Relaxed point defects in ZnP2Ge2 (I41/amd)

Each is one defect in a periodic cell, named by the atoms that it adds and removes. Nearby atoms may have rearranged, and its site needn't be the most stable one. Unless it was free, the lattice is the bulk crystal's, which may come from another functional.

One Zn vacancy (Ge36P36Zn17), relaxed in r2SCAN:
89
Lattice="11.611 0 0 0 11.611 0 -17.4165 -17.4165 13.7271" pbc="T T T"
Zn 0 3.797 0.043
Zn 3.862 3.862 0
Zn 7.749 3.862 0
Zn 3.862 7.749 0
Zn 7.749 7.749 0
Zn 0 7.814 0.043
P 0 1.77 1.265
P 3.857 1.925 1.334
P 7.754 1.925 1.334
P 0 5.805 1.327
P 3.869 5.805 1.334
P 7.742 5.805 1.334
P 3.857 9.686 1.334
P 7.754 9.686 1.334
P 0 9.841 1.265
Ge -1.879 -1.933 2.662
Ge 1.879 -1.933 2.662
Ge 5.805 -1.929 2.689
Ge -1.879 1.933 2.662
Ge 1.879 1.933 2.662
Ge 5.805 1.929 2.689
Ge -1.929 5.805 2.703
Ge 1.929 5.805 2.703
Ge 5.805 5.805 2.704
Ge -1.934 -3.855 4.149
Ge 1.934 -3.855 4.149
Ge -1.938 0 4.139
Ge 1.938 0 4.139
Ge -1.934 3.855 4.149
Ge 1.934 3.855 4.149
Ge 5.805 -3.863 4.151
Ge 5.805 0 4.154
Ge 5.805 3.863 4.151
P -3.87 -3.87 5.523
P 0 -3.87 5.52
P 3.87 -3.87 5.523
P -3.868 0 5.521
P 0 0 5.512
P 3.868 0 5.521
P -3.87 3.87 5.523
P 0 3.87 5.52
P 3.87 3.87 5.523
Zn -7.736 -5.805 6.865
Zn -3.875 -5.805 6.865
Zn 0 -5.805 6.864
Zn -7.738 -1.933 6.864
Zn -3.873 -1.933 6.864
Zn 0 -1.93 6.862
Zn -7.738 1.933 6.864
Zn -3.873 1.933 6.864
Zn 0 1.93 6.862
P -9.675 -9.676 8.204
P -5.805 -9.673 8.207
P -1.936 -9.676 8.204
P -9.675 -5.805 8.207
P -5.805 -5.805 8.215
P -1.936 -5.805 8.207
P -9.675 -1.935 8.204
P -5.805 -1.938 8.207
P -1.936 -1.935 8.204
Ge -9.669 -11.611 9.576
Ge -5.805 -11.611 9.573
Ge -1.942 -11.611 9.576
Ge -9.66 -7.74 9.578
Ge -5.805 -7.743 9.588
Ge -1.951 -7.74 9.578
Ge -9.66 -3.871 9.578
Ge -5.805 -3.868 9.588
Ge -1.951 -3.871 9.578
Ge -11.611 -11.611 11.023
Ge -7.734 -11.611 11.038
Ge -3.877 -11.611 11.038
Ge -11.611 -7.734 11.024
Ge -11.611 -3.877 11.024
Ge -7.738 -7.685 11.065
Ge -3.873 -7.685 11.065
Ge -7.738 -3.926 11.065
Ge -3.873 -3.926 11.065
P -15.491 -13.56 12.393
P -7.731 -13.56 12.393
P -11.611 -13.548 12.393
P -15.491 -9.662 12.393
P -11.611 -9.674 12.393
P -7.731 -9.662 12.393
P -11.611 -5.805 12.401
P -15.646 -5.805 12.462
P -7.575 -5.805 12.462
Zn -13.62 -5.805 13.684
Zn -9.602 -5.805 13.684
